Relaxed structures: P63/mcm Y5Ge3(10-10) on P-3m1 MgAl2C2(10-11)

2 cells of Y5Ge3(10-10) on 5 of MgAl2C2(10-11), with [1-21-3] along [4-51-3]; the film is strained by +0.6% and −0.7% in the plane and +0.1% along its normal. The learned potential PET-MAD placed the film on the substrate, for up to three pairs of terminations. DFT then relaxed up to 6 Å on each side of the interface, with the rest of the substrate held and the rest of the film rigid, and the same atoms of each slab alone.

The interface (70 Al, 70 C, 24 Ge, 35 Mg and 40 Y atoms), relaxed in r2SCAN+rVV10:
239
Lattice="-8.4155 -6.4559 0 8.4155 -6.4559 0 0 0 44.8" pbc="T T F"
Al -0.003 -10.642 6.589
Al -5.052 -4.186 6.589
Al -1.686 -4.186 6.589
Al 1.68 -4.186 6.589
Al 5.046 -4.186 6.589
C -1.684 -9.737 7.029
C 1.682 -9.737 7.029
C -3.368 -3.281 7.029
C -0.001 -3.281 7.029
C 3.365 -3.281 7.029
Mg -3.364 -7.785 7.165
Mg 0.002 -7.785 7.165
Mg 3.369 -7.785 7.165
Mg -1.681 -1.329 7.165
Mg 1.685 -1.329 7.165
C -0.001 -12.511 7.403
C -5.051 -6.055 7.403
C -1.685 -6.055 7.403
C 1.682 -6.055 7.403
C 5.048 -6.055 7.403
Al -6.735 -5.281 8.113
Al -3.369 -5.281 8.113
Al -0.002 -5.281 8.113
Al 3.364 -5.281 8.113
Al 6.73 -5.281 8.113
Al -1.683 -9.259 8.989
Al 1.683 -9.259 8.989
Al -3.366 -2.803 8.989
Al 0 -2.803 8.989
Al 3.366 -2.803 8.989
C -3.366 -8.408 9.668
C 0 -8.408 9.668
C 3.367 -8.408 9.668
C -1.683 -1.952 9.668
C 1.683 -1.952 9.668
Mg -5.051 -6.582 9.874
Mg -1.684 -6.582 9.874
Mg 1.682 -6.582 9.874
Mg 5.048 -6.582 9.874
Mg -0.001 -0.126 9.874
C -1.683 -11.222 10.045
C 1.683 -11.222 10.045
C -3.366 -4.766 10.045
C 0 -4.766 10.045
C 3.366 -4.766 10.045
Al 0 -10.354 10.669
Al -5.05 -3.898 10.669
Al -1.684 -3.898 10.669
Al 1.683 -3.898 10.669
Al 5.049 -3.898 10.669
Al -3.366 -7.944 11.626
Al 0 -7.944 11.626
Al 3.366 -7.944 11.626
Al -1.683 -1.488 11.626
Al 1.683 -1.488 11.626
C -5.049 -7.09 12.283
C -1.683 -7.09 12.283
C 1.683 -7.09 12.283
C 5.049 -7.091 12.283
C 0 -0.635 12.283
Mg -6.732 -5.266 12.448
Mg -3.366 -5.266 12.448
Mg 0 -5.266 12.448
Mg 3.366 -5.266 12.448
Mg 6.732 -5.266 12.448
C -3.366 -9.896 12.614
C 0 -9.896 12.614
C 3.366 -9.896 12.614
C -1.683 -3.441 12.614
C 1.683 -3.441 12.614
Al -1.683 -9.043 13.271
Al 1.683 -9.043 13.271
Al -3.366 -2.587 13.271
Al 0 -2.587 13.271
Al 3.366 -2.587 13.271
Al -5.049 -6.627 14.227
Al -1.683 -6.627 14.227
Al 1.683 -6.627 14.227
Al 5.049 -6.627 14.227
Al 0 -0.171 14.227
C -6.732 -5.774 14.884
C -3.366 -5.774 14.884
C 0 -5.774 14.884
C 3.366 -5.774 14.884
C 6.732 -5.774 14.884
Mg 0 -10.405 15.05
Mg -5.049 -3.949 15.05
Mg -1.683 -3.949 15.05
Mg 1.683 -3.949 15.05
Mg 5.049 -3.949 15.05
C -5.049 -8.58 15.215
C -1.683 -8.58 15.215
C 1.683 -8.58 15.215
C 5.049 -8.58 15.215
C 0 -2.124 15.215
Al -6.732 -7.727 15.872
Al -3.366 -7.727 15.872
Al 0 -7.727 15.872
Al 3.366 -7.727 15.872
Al 6.732 -7.727 15.872
Al -6.732 -5.311 16.828
Al -3.366 -5.311 16.828
Al 0 -5.311 16.828
Al 3.366 -5.311 16.828
Al 6.732 -5.311 16.828
C 0 -10.914 17.485
C -5.049 -4.458 17.485
C -1.683 -4.458 17.485
C 1.683 -4.458 17.485
C 5.049 -4.458 17.485
Mg -1.683 -9.089 17.651
Mg 1.683 -9.089 17.651
Mg -3.366 -2.633 17.651
Mg 0 -2.633 17.651
Mg 3.366 -2.633 17.651
C -6.732 -7.264 17.816
C -3.366 -7.264 17.816
C 0 -7.264 17.816
C 3.366 -7.264 17.816
C 6.732 -7.264 17.816
Al 0.015 -12.858 18.472
Al -5.053 -6.404 18.477
Al -1.688 -6.428 18.474
Al 1.691 -6.425 18.478
Al 5.035 -6.403 18.465
Al -1.7 -4.029 19.438
Al 1.663 -3.987 19.434
Al 5.053 -3.975 19.423
Al 0.021 -10.456 19.451
Al -5.043 -3.997 19.457
C -1.677 -9.599 20.1
C 1.687 -9.594 20.142
C -3.329 -3.145 20.148
C -0.035 -3.145 20.105
C 3.36 -3.141 20.088
Mg -1.685 -1.332 20.119
Mg 0.011 -7.808 20.247
Mg -3.404 -7.758 20.26
Mg 3.431 -7.835 20.323
Mg 1.674 -1.3 20.296
C 0.012 -12.406 20.434
C -1.716 -5.983 20.414
C 1.679 -5.966 20.401
C 5.053 -5.964 20.407
C -5.051 -5.927 20.417
Al 3.363 -5.09 21.024
Al -1.704 -11.543 21.055
Al 1.726 -11.524 21.149
Al -3.391 -5.099 21.133
Al -0.018 -5.148 21.056
Al -1.696 -9.124 22.059
Al 1.682 -9.118 22.134
Al -3.191 -2.681 22.141
Al -0.044 -2.707 22.069
Al 3.332 -2.697 22.061
Mg -0.051 -12.85 22.707
C 3.473 -8.33 22.699
Mg 1.769 -6.536 22.732
C -3.401 -8.353 22.809
C -0.026 -8.239 22.835
Mg -1.851 -6.551 22.766
C 1.624 -1.863 22.764
Mg 4.908 -6.528 22.862
C -1.657 -11.13 22.992
C 0.033 -4.788 22.962
C 3.335 -4.688 22.966
C 1.652 -10.997 23.121
C -3.23 -4.682 23.105
C -1.587 -1.894 23.133
Mg -5.181 -6.767 23.341
Al -3.366 -10.291 23.623
Al 1.643 -3.889 23.603
Al -4.937 -3.798 23.558
Al -0.109 -10.129 23.739
Al -1.485 -3.972 23.871
Y 0.488 -1.741 25.006
Y -0.129 -7.082 25.23
Y 4.914 -8.475 25.442
Y 6.6 -5.594 25.421
Y 3.301 -5.16 25.517
Y 1.879 -10.627 25.748
Y -3.347 -5.298 25.87
Y -3.488 -8.652 26.051
Ge -0.71 -9.772 26.434
Ge -0.89 -3.938 26.414
Ge 2.302 -7.503 26.516
Ge -5.798 -6.947 26.46
Ge 6.819 -7.249 27.909
Ge -1.664 -7.115 27.937
Ge 3.447 -3.94 28.092
Ge -4.952 -3.798 28.094
Y 0.844 -5.499 28.346
Y 1.032 -2.284 28.388
Y 0.804 -12.005 28.464
Y 0.868 -8.709 28.631
Y 4.08 -7.043 28.906
Y -2.288 -10.373 28.997
Y -2.284 -3.75 29.029
Y -4.312 -6.997 29.081
Ge 0.002 -10.322 30.869
Y 3.062 -10.32 30.868
Ge -6.632 -7.094 30.868
Y -1.277 -7.098 30.87
Ge 1.783 -7.094 30.868
Y 7.138 -7.098 30.87
Ge 0.002 -3.866 30.869
Y 3.062 -3.864 30.868
Y -2.293 -10.325 32.653
Y -4.338 -7.096 32.654
Y 4.077 -7.096 32.654
Y -2.293 -3.869 32.653
Y 0.894 -11.937 33.32
Y 0.893 -8.71 33.32
Y 0.894 -5.481 33.32
Y 0.893 -2.253 33.32
Ge -1.642 -7.094 33.744
Ge 6.773 -7.094 33.744
Ge -4.985 -3.867 33.746
Ge 3.431 -3.866 33.746
Ge -0.752 -10.325 35.406
Ge -5.873 -7.094 35.413
Ge 2.542 -7.094 35.413
Ge -0.753 -3.869 35.406
Y -3.315 -8.712 35.714
Y 5.1 -8.712 35.714
Y -3.313 -5.483 35.72
Y 5.103 -5.483 35.72
Y 1.91 -10.328 36.432
Y -0.126 -7.099 36.434
Y 1.91 -3.872 36.432
Y -0.126 -0.643 36.434
Ge -2.336 -7.105 38.068
Ge 6.079 -7.105 38.068
Ge -4.297 -3.868 38.069
Ge 4.119 -3.868 38.069
Y -1.473 -10.311 38.267
Y -5.159 -7.101 38.273
Y 3.256 -7.101 38.273
Y -1.473 -3.855 38.267

The strained slab of P63/mcm Y5Ge3(10-10) alone (24 Ge and 40 Y atoms), relaxed in r2SCAN+rVV10:
64
Lattice="-8.4155 -6.4559 0 8.4155 -6.4559 0 0 0 25.92" pbc="T T F"
Y 2.033 -10.147 6.539
Y -0.219 -6.921 6.539
Y 2.033 -3.696 6.54
Y -0.217 -0.467 6.539
Y -3.176 -8.716 7.089
Y 5.24 -8.716 7.087
Y -3.427 -5.488 7.086
Y 4.993 -5.488 7.086
Ge -0.693 -10.387 7.322
Ge -5.907 -7.16 7.323
Ge 2.508 -7.157 7.321
Ge -0.693 -3.931 7.322
Ge -1.661 -7.025 9.091
Ge 6.755 -7.026 9.091
Ge -4.941 -3.798 9.09
Ge 3.475 -3.799 9.09
Y 0.976 -11.925 9.496
Y 0.838 -8.697 9.495
Y 0.975 -5.469 9.498
Y 0.839 -2.241 9.495
Y -2.257 -10.392 10.16
Y -4.343 -7.162 10.16
Y 4.072 -7.162 10.159
Y -2.257 -3.936 10.159
Ge 0.016 -10.335 11.966
Y 3.077 -10.333 11.965
Ge -6.618 -7.107 11.965
Y -1.263 -7.111 11.967
Ge 1.797 -7.107 11.965
Y 7.153 -7.111 11.967
Ge 0.016 -3.879 11.966
Y 3.077 -3.877 11.965
Y -2.279 -10.338 13.75
Y -2.279 -3.882 13.75
Y -4.324 -7.109 13.751
Y 4.091 -7.109 13.751
Y 0.908 -11.95 14.417
Y 0.908 -8.722 14.417
Y 0.908 -5.494 14.417
Y 0.908 -2.266 14.417
Ge -1.628 -7.107 14.841
Ge 6.788 -7.107 14.841
Ge -4.971 -3.879 14.842
Ge 3.445 -3.879 14.842
Ge -0.738 -10.338 16.503
Ge -5.859 -7.107 16.51
Ge 2.557 -7.107 16.51
Ge -0.738 -3.882 16.503
Y -3.301 -8.725 16.811
Y 5.115 -8.725 16.811
Y -3.299 -5.496 16.817
Y 5.117 -5.496 16.817
Y 1.925 -10.341 17.529
Y -0.112 -7.112 17.531
Y 1.925 -3.885 17.529
Y -0.112 -0.656 17.531
Ge -2.322 -7.118 19.165
Ge 6.093 -7.118 19.165
Ge -4.283 -3.881 19.166
Ge 4.133 -3.881 19.166
Y -1.459 -10.324 19.363
Y -5.145 -7.114 19.369
Y 3.271 -7.114 19.369
Y -1.459 -3.868 19.363

The interface (70 Al, 70 C, 24 Ge, 35 Mg and 40 Y atoms), relaxed in r2SCAN+rVV10:
239
Lattice="-8.4155 -6.4559 0 8.4155 -6.4559 0 0 0 44.8" pbc="T T F"
Al -0.003 -10.642 6.617
Al -5.052 -4.186 6.617
Al -1.686 -4.186 6.617
Al 1.68 -4.186 6.617
Al 5.046 -4.186 6.617
C -1.684 -9.737 7.058
C 1.682 -9.737 7.058
C -3.368 -3.281 7.058
C -0.001 -3.281 7.058
C 3.365 -3.281 7.058
Mg -3.364 -7.785 7.194
Mg 0.002 -7.785 7.194
Mg 3.369 -7.785 7.194
Mg -1.681 -1.329 7.194
Mg 1.685 -1.329 7.194
C -0.001 -12.511 7.432
C -5.051 -6.055 7.432
C -1.685 -6.055 7.432
C 1.682 -6.055 7.432
C 5.048 -6.055 7.432
Al -6.735 -5.281 8.141
Al -3.369 -5.281 8.141
Al -0.002 -5.281 8.141
Al 3.364 -5.281 8.141
Al 6.73 -5.281 8.141
Al -1.683 -9.259 9.018
Al 1.683 -9.259 9.018
Al -3.366 -2.803 9.018
Al 0 -2.803 9.018
Al 3.366 -2.803 9.018
C -3.366 -8.408 9.697
C 0 -8.408 9.697
C 3.367 -8.408 9.697
C -1.683 -1.952 9.697
C 1.683 -1.952 9.697
Mg -5.051 -6.582 9.903
Mg -1.684 -6.582 9.903
Mg 1.682 -6.582 9.903
Mg 5.048 -6.582 9.903
Mg -0.001 -0.126 9.903
C -1.683 -11.222 10.074
C 1.683 -11.222 10.074
C -3.366 -4.766 10.074
C 0 -4.766 10.074
C 3.366 -4.766 10.074
Al 0 -10.354 10.697
Al -5.05 -3.898 10.697
Al -1.684 -3.898 10.697
Al 1.683 -3.898 10.697
Al 5.049 -3.898 10.697
Al -3.366 -7.944 11.654
Al 0 -7.944 11.654
Al 3.366 -7.944 11.654
Al -1.683 -1.488 11.654
Al 1.683 -1.488 11.654
C -5.049 -7.09 12.312
C -1.683 -7.09 12.312
C 1.683 -7.09 12.312
C 5.049 -7.091 12.312
C 0 -0.635 12.312
Mg -6.732 -5.266 12.477
Mg -3.366 -5.266 12.477
Mg 0 -5.266 12.477
Mg 3.366 -5.266 12.477
Mg 6.732 -5.266 12.477
C -3.366 -9.896 12.643
C 0 -9.896 12.643
C 3.366 -9.896 12.643
C -1.683 -3.441 12.643
C 1.683 -3.441 12.643
Al -1.683 -9.043 13.3
Al 1.683 -9.043 13.3
Al -3.366 -2.587 13.3
Al 0 -2.587 13.3
Al 3.366 -2.587 13.3
Al -5.049 -6.627 14.256
Al -1.683 -6.627 14.256
Al 1.683 -6.627 14.256
Al 5.049 -6.627 14.256
Al 0 -0.171 14.256
C -6.732 -5.774 14.913
C -3.366 -5.774 14.913
C 0 -5.774 14.913
C 3.366 -5.774 14.913
C 6.732 -5.774 14.913
Mg 0 -10.405 15.078
Mg -5.049 -3.949 15.078
Mg -1.683 -3.949 15.078
Mg 1.683 -3.949 15.078
Mg 5.049 -3.949 15.078
C -5.049 -8.58 15.244
C -1.683 -8.58 15.244
C 1.683 -8.58 15.244
C 5.049 -8.58 15.244
C 0 -2.124 15.244
Al -6.732 -7.727 15.901
Al -3.366 -7.727 15.901
Al 0 -7.727 15.901
Al 3.366 -7.727 15.901
Al 6.732 -7.727 15.901
Al -6.732 -5.311 16.857
Al -3.366 -5.311 16.857
Al 0 -5.311 16.857
Al 3.366 -5.311 16.857
Al 6.732 -5.311 16.857
C 0 -10.914 17.514
C -5.049 -4.458 17.514
C -1.683 -4.458 17.514
C 1.683 -4.458 17.514
C 5.049 -4.458 17.514
Mg -1.683 -9.089 17.679
Mg 1.683 -9.089 17.679
Mg -3.366 -2.633 17.679
Mg 0 -2.633 17.679
Mg 3.366 -2.633 17.679
C -6.732 -7.264 17.845
C -3.366 -7.264 17.845
C 0 -7.264 17.845
C 3.366 -7.264 17.845
C 6.732 -7.264 17.845
Al 0.009 -12.89 18.517
Al -5.053 -6.425 18.519
Al -1.697 -6.412 18.506
Al 1.681 -6.423 18.498
Al 5.052 -6.414 18.493
Al 1.691 -3.984 19.441
Al 5.059 -3.982 19.45
Al -0.005 -10.485 19.487
Al -5.063 -4.018 19.501
Al -1.719 -4 19.475
C 3.377 -3.155 20.13
C -0.007 -3.145 20.073
C -1.681 -9.627 20.171
C 1.661 -9.627 20.221
C -3.389 -3.145 20.203
Mg -3.371 -7.768 20.349
Mg -0.054 -7.837 20.271
Mg 3.377 -7.815 20.281
Mg 1.72 -1.39 20.347
Mg -1.695 -1.331 20.269
C 1.683 -5.997 20.423
C 5.058 -5.993 20.419
C -1.717 -5.943 20.448
C -0.009 -12.428 20.459
C -5.067 -5.957 20.472
Al 0.005 -5.101 21.021
Al 3.388 -5.111 21.025
Al -1.712 -11.558 21.106
Al 1.673 -11.597 21.151
Al -3.416 -5.098 21.203
Al -0.04 -2.737 22.056
Al -1.815 -9.251 22.199
Al 1.553 -9.164 22.186
Al 3.479 -2.815 22.185
Al -3.312 -2.681 22.196
C -3.366 -8.113 22.628
Mg 1.85 -6.514 22.714
Mg -1.567 -6.413 22.746
C 3.319 -8.297 22.835
Mg 5.114 -6.495 22.84
Mg 8.218 -6.486 22.78
C 1.659 -1.978 22.831
C -1.629 -1.823 22.828
C -0.084 -4.672 22.923
C 3.366 -4.744 22.927
C -0.087 -8.345 22.969
Mg -5.202 -6.72 22.996
C -1.762 -11.21 23.087
C 1.628 -11.095 23.104
C -3.396 -4.555 23.189
Al 1.662 -4.005 23.529
Al 3.285 -10.142 23.745
Al -0.199 -10.306 23.872
Al -1.593 -3.715 23.907
Al -2.797 -8.053 24.497
Y 4.619 -4.366 24.874
Ge 3.42 -7.877 25.071
Y 0.689 -1.817 25.174
Ge 1.567 -11.565 25.263
Y 0.218 -7.577 25.27
Y -3.546 -5.243 25.521
Ge -4.93 -7.897 25.782
Ge 1.673 -4.714 25.852
Y 5.721 -8.192 26.967
Y -0.595 -11.118 27.098
Y -0.637 -4.691 27.29
Y 2.559 -9.626 27.423
Y -2.64 -8.081 27.358
Y 2.732 -6.418 27.753
Y -5.988 -6.369 27.938
Y 2.603 -3.15 27.986
Ge 0.083 -8.018 28.229
Ge 5.188 -4.725 28.158
Ge -0.07 -1.591 28.163
Ge -3.34 -4.744 28.323
Ge 0.901 -11.137 29.81
Ge 4.234 -8.089 29.773
Ge -4.202 -7.95 29.902
Ge 0.926 -4.837 29.867
Y -1.639 -9.618 30.266
Y -1.637 -6.39 30.267
Y 6.779 -6.39 30.267
Y -1.639 -3.162 30.266
Y 1.548 -8.003 30.934
Y -4.823 -4.778 30.933
Y 3.592 -4.778 30.933
Y 1.548 -1.547 30.934
Y 0.532 -11.228 32.717
Y -3.808 -8.006 32.719
Ge -0.747 -8.002 32.717
Y 4.608 -8.006 32.719
Ge -2.529 -4.774 32.718
Y 0.532 -4.772 32.717
Ge 5.887 -4.774 32.718
Ge -0.747 -1.546 32.717
Y 1.554 -8.007 34.486
Y -4.83 -4.776 34.486
Y 3.585 -4.776 34.486
Y 1.554 -1.551 34.486
Y -1.636 -9.616 35.16
Y -1.634 -6.389 35.158
Y 6.781 -6.389 35.158
Y -1.636 -3.16 35.16
Ge 0.912 -11.228 35.588
Ge -4.184 -8.002 35.589
Ge 4.232 -8.002 35.589
Ge 0.912 -4.772 35.588
Ge -0.011 -8.009 37.279
Ge -3.264 -4.782 37.282
Ge 5.152 -4.782 37.282
Ge -0.011 -1.553 37.279
Y 2.571 -9.616 37.537
Y -5.849 -6.391 37.533
Y 2.566 -6.391 37.533
Y 2.571 -3.16 37.537
Y -0.541 -11.224 38.133
Y -2.733 -7.993 38.127
Y 5.683 -7.993 38.127
Y -0.541 -4.769 38.133

The strained slab of P63/mcm Y5Ge3(10-10) alone (24 Ge and 40 Y atoms), relaxed in r2SCAN+rVV10:
64
Lattice="-8.4155 -6.4559 0 8.4155 -6.4559 0 0 0 25.92" pbc="T T F"
Y 0.68 -8.758 6.522
Y -4.169 -5.094 6.527
Y 4.258 -5.029 6.522
Y 0.693 -2.251 6.526
Ge 3.476 -8.564 6.745
Ge 1.464 -5.227 6.748
Ge 1.449 -11.718 6.751
Ge -4.928 -8.53 6.754
Y 5.64 -8.548 8.45
Y -0.71 -11.713 8.455
Y -2.77 -8.53 8.457
Y -0.701 -5.25 8.451
Y -5.95 -6.895 9.041
Y 2.47 -6.896 9.007
Y 2.472 -10.127 9.161
Y 2.467 -3.664 9.162
Ge -0.088 -8.534 9.391
Ge -3.384 -5.266 9.392
Ge 5.026 -5.257 9.392
Ge -0.095 -2.074 9.392
Ge 0.808 -11.762 11.088
Ge -4.287 -8.483 11.089
Ge 4.127 -8.478 11.084
Ge 0.811 -5.313 11.085
Y -1.74 -10.123 11.507
Y -1.738 -6.896 11.508
Y 6.678 -6.896 11.508
Y -1.74 -3.668 11.507
Y 1.446 -8.508 12.175
Y -4.924 -5.283 12.174
Y 3.491 -5.283 12.174
Y 1.446 -2.052 12.175
Y 0.431 -11.734 13.958
Y -3.909 -8.511 13.96
Ge -0.849 -8.508 13.958
Y 4.507 -8.511 13.96
Ge -2.63 -5.28 13.959
Y 0.431 -5.278 13.958
Ge 5.786 -5.28 13.959
Ge -0.849 -2.052 13.958
Y 1.453 -8.513 15.727
Y -4.932 -5.282 15.727
Y 3.484 -5.282 15.727
Y 1.453 -2.057 15.727
Y -1.737 -10.122 16.401
Y -1.735 -6.895 16.399
Y 6.68 -6.895 16.399
Y -1.737 -3.666 16.401
Ge 0.811 -11.734 16.829
Ge -4.285 -8.507 16.83
Ge 4.13 -8.507 16.83
Ge 0.811 -5.278 16.829
Ge -0.112 -8.514 18.52
Ge -3.365 -5.288 18.523
Ge 5.051 -5.288 18.523
Ge -0.112 -2.058 18.52
Y 2.47 -10.122 18.778
Y -5.951 -6.896 18.774
Y 2.465 -6.896 18.774
Y 2.47 -3.666 18.778
Y -0.642 -11.73 19.374
Y -2.834 -8.498 19.368
Y 5.582 -8.498 19.368
Y -0.642 -5.274 19.374

The interface (70 Al, 70 C, 24 Ge, 35 Mg and 40 Y atoms), relaxed in r2SCAN+rVV10:
239
Lattice="-8.4155 -6.4559 0 8.4155 -6.4559 0 0 0 46.08" pbc="T T F"
Al -0.003 -10.642 7.013
Al -5.052 -4.186 7.013
Al -1.686 -4.186 7.013
Al 1.68 -4.186 7.013
Al 5.046 -4.186 7.013
C -1.684 -9.737 7.454
C 1.682 -9.737 7.454
C -3.368 -3.281 7.454
C -0.001 -3.281 7.454
C 3.365 -3.281 7.454
Mg -3.364 -7.785 7.589
Mg 0.002 -7.785 7.589
Mg 3.369 -7.785 7.589
Mg -1.681 -1.329 7.589
Mg 1.685 -1.329 7.589
C -0.001 -12.511 7.827
C -5.051 -6.055 7.827
C -1.685 -6.055 7.827
C 1.682 -6.055 7.827
C 5.048 -6.055 7.827
Al -6.735 -5.281 8.537
Al -3.369 -5.281 8.537
Al -0.002 -5.281 8.537
Al 3.364 -5.281 8.537
Al 6.73 -5.281 8.537
Al -1.683 -9.259 9.413
Al 1.683 -9.259 9.413
Al -3.366 -2.803 9.413
Al 0 -2.803 9.413
Al 3.366 -2.803 9.413
C -3.366 -8.408 10.093
C 0 -8.408 10.093
C 3.367 -8.408 10.093
C -1.683 -1.952 10.093
C 1.683 -1.952 10.093
Mg -5.051 -6.582 10.299
Mg -1.684 -6.582 10.299
Mg 1.682 -6.582 10.299
Mg 5.048 -6.582 10.299
Mg -0.001 -0.126 10.299
C -1.683 -11.222 10.47
C 1.683 -11.222 10.47
C -3.366 -4.766 10.47
C 0 -4.766 10.47
C 3.366 -4.766 10.47
Al 0 -10.354 11.093
Al -5.05 -3.898 11.093
Al -1.684 -3.898 11.093
Al 1.683 -3.898 11.093
Al 5.049 -3.898 11.093
Al -3.366 -7.944 12.05
Al 0 -7.944 12.05
Al 3.366 -7.944 12.05
Al -1.683 -1.488 12.05
Al 1.683 -1.488 12.05
C -5.049 -7.09 12.707
C -1.683 -7.09 12.707
C 1.683 -7.09 12.707
C 5.049 -7.091 12.707
C 0 -0.635 12.707
Mg -6.732 -5.266 12.873
Mg -3.366 -5.266 12.873
Mg 0 -5.266 12.873
Mg 3.366 -5.266 12.873
Mg 6.732 -5.266 12.873
C -3.366 -9.896 13.038
C 0 -9.896 13.038
C 3.366 -9.896 13.038
C -1.683 -3.441 13.038
C 1.683 -3.441 13.038
Al -1.683 -9.043 13.696
Al 1.683 -9.043 13.696
Al -3.366 -2.587 13.696
Al 0 -2.587 13.696
Al 3.366 -2.587 13.696
Al -5.049 -6.627 14.651
Al -1.683 -6.627 14.651
Al 1.683 -6.627 14.651
Al 5.049 -6.627 14.651
Al 0 -0.171 14.651
C -6.732 -5.774 15.308
C -3.366 -5.774 15.308
C 0 -5.774 15.308
C 3.366 -5.774 15.308
C 6.732 -5.774 15.308
Mg 0 -10.405 15.474
Mg -5.049 -3.949 15.474
Mg -1.683 -3.949 15.474
Mg 1.683 -3.949 15.474
Mg 5.049 -3.949 15.474
C -5.049 -8.58 15.639
C -1.683 -8.58 15.639
C 1.683 -8.58 15.639
C 5.049 -8.58 15.639
C 0 -2.124 15.639
Al -6.732 -7.727 16.297
Al -3.366 -7.727 16.297
Al 0 -7.727 16.297
Al 3.366 -7.727 16.297
Al 6.732 -7.727 16.297
Al -6.732 -5.311 17.252
Al -3.366 -5.311 17.252
Al 0 -5.311 17.252
Al 3.366 -5.311 17.252
Al 6.732 -5.311 17.252
C 0 -10.914 17.91
C -5.049 -4.458 17.91
C -1.683 -4.458 17.91
C 1.683 -4.458 17.91
C 5.049 -4.458 17.91
Mg -1.683 -9.089 18.075
Mg 1.683 -9.089 18.075
Mg -3.366 -2.633 18.075
Mg 0 -2.633 18.075
Mg 3.366 -2.633 18.075
C -6.732 -7.264 18.241
C -3.366 -7.264 18.241
C 0 -7.264 18.241
C 3.366 -7.264 18.241
C 6.732 -7.264 18.241
Al -0.009 -12.857 18.9
Al -5.048 -6.407 18.911
Al -1.677 -6.402 18.898
Al 1.682 -6.415 18.899
Al 5.053 -6.414 18.887
Al 5.07 -3.963 19.821
Al 0.011 -10.45 19.867
Al -5.051 -4.007 19.891
Al -1.676 -4.005 19.882
Al 1.648 -4 19.851
C 3.351 -3.132 20.411
C -1.667 -9.566 20.495
C -3.36 -3.134 20.527
C 1.673 -9.609 20.571
C 0.001 -3.148 20.551
Mg 1.647 -1.294 20.641
Mg 0.001 -7.766 20.657
Mg 3.38 -7.815 20.701
Mg -3.329 -7.735 20.682
Mg -1.691 -1.324 20.688
C 1.666 -5.954 20.846
C 5.074 -5.951 20.792
C -0.01 -12.392 20.866
C -5.057 -5.926 20.871
C -1.669 -5.934 20.853
Al 3.401 -5.096 21.376
Al -1.713 -11.523 21.482
Al 1.666 -11.548 21.576
Al -3.344 -5.1 21.562
Al -0.008 -5.119 21.604
Al 3.379 -2.637 22.32
Al -1.713 -9.076 22.466
Al 1.658 -9.1 22.532
Al -3.351 -2.664 22.511
Al 0.055 -2.658 22.491
C -3.415 -8.245 23.039
C 3.357 -8.254 23.099
C -1.633 -1.86 23.136
Mg 1.935 -6.449 23.182
C 3.419 -4.657 23.249
C 1.703 -1.826 23.188
C -0.007 -8.334 23.33
Mg -5.09 -6.601 23.32
Mg 5.07 -6.473 23.321
Mg -0.104 -0.095 23.306
C -1.815 -11.002 23.394
C -3.33 -4.568 23.477
C 1.643 -11.135 23.594
Mg -1.909 -6.62 23.639
C 0.139 -4.593 23.643
Al -3.505 -10.114 24.029
Al 1.915 -3.719 23.988
Al -0.152 -10.298 24.055
Al 3.395 -10.186 24.134
Al -1.632 -3.71 24.131
Y 0.715 -8.176 25.699
Y 0.624 -1.867 25.97
Ge 6.891 -6.408 26.093
Y 0.487 -5.017 26.24
Ge 3.299 -3.495 26.237
Ge -1.734 -6.744 26.316
Y 1.176 -11.46 26.412
Ge 3.278 -9.493 26.427
Y -2.189 -10.026 26.951
Y 4.015 -6.632 26.996
Y -4.397 -7.048 27.165
Y -2.503 -3.638 27.198
Ge -6.69 -6.775 28.936
Y 7.135 -6.7 28.897
Ge -0.121 -3.418 28.927
Ge -0.101 -9.929 29.002
Y -1.214 -6.811 28.989
Ge 1.777 -6.643 28.982
Y 2.864 -3.535 28.973
Y 2.869 -9.736 29.053
Y -2.381 -9.928 30.712
Y -4.415 -6.667 30.723
Y 4.029 -6.669 30.727
Y -2.353 -3.456 30.754
Y 0.821 -11.532 31.425
Y 0.821 -8.304 31.425
Y 0.821 -5.076 31.425
Y 0.821 -1.848 31.425
Ge 3.371 -9.917 31.867
Ge -1.73 -6.689 31.866
Ge 6.686 -6.689 31.866
Ge 3.371 -3.461 31.867
Ge -0.84 -9.919 33.428
Ge -5.935 -6.689 33.431
Ge 2.481 -6.689 33.431
Ge -0.84 -3.463 33.428
Y -3.389 -8.304 33.87
Y 5.026 -8.304 33.87
Y -3.387 -5.076 33.871
Y 5.029 -5.076 33.871
Y 1.83 -9.921 34.543
Y -0.193 -6.695 34.542
Y 1.83 -3.465 34.543
Y -0.193 -0.239 34.542
Y -1.227 -9.923 36.293
Y -5.555 -6.692 36.298
Ge -2.441 -6.688 36.316
Y 2.86 -6.692 36.298
Ge 5.974 -6.688 36.316
Ge -4.338 -3.46 36.317
Y -1.227 -3.467 36.293
Ge 4.078 -3.46 36.317
Y 1.782 -9.915 38.284
Y -0.147 -6.688 38.277
Y 1.782 -3.46 38.284
Y -0.147 -0.232 38.277
Y -3.387 -8.304 38.705
Y 5.029 -8.304 38.705
Y -3.39 -5.078 38.703
Y 5.026 -5.078 38.703
Ge -0.993 -9.925 39.11
Ge -5.789 -6.691 39.115
Ge 2.626 -6.691 39.115
Ge -0.993 -3.469 39.11
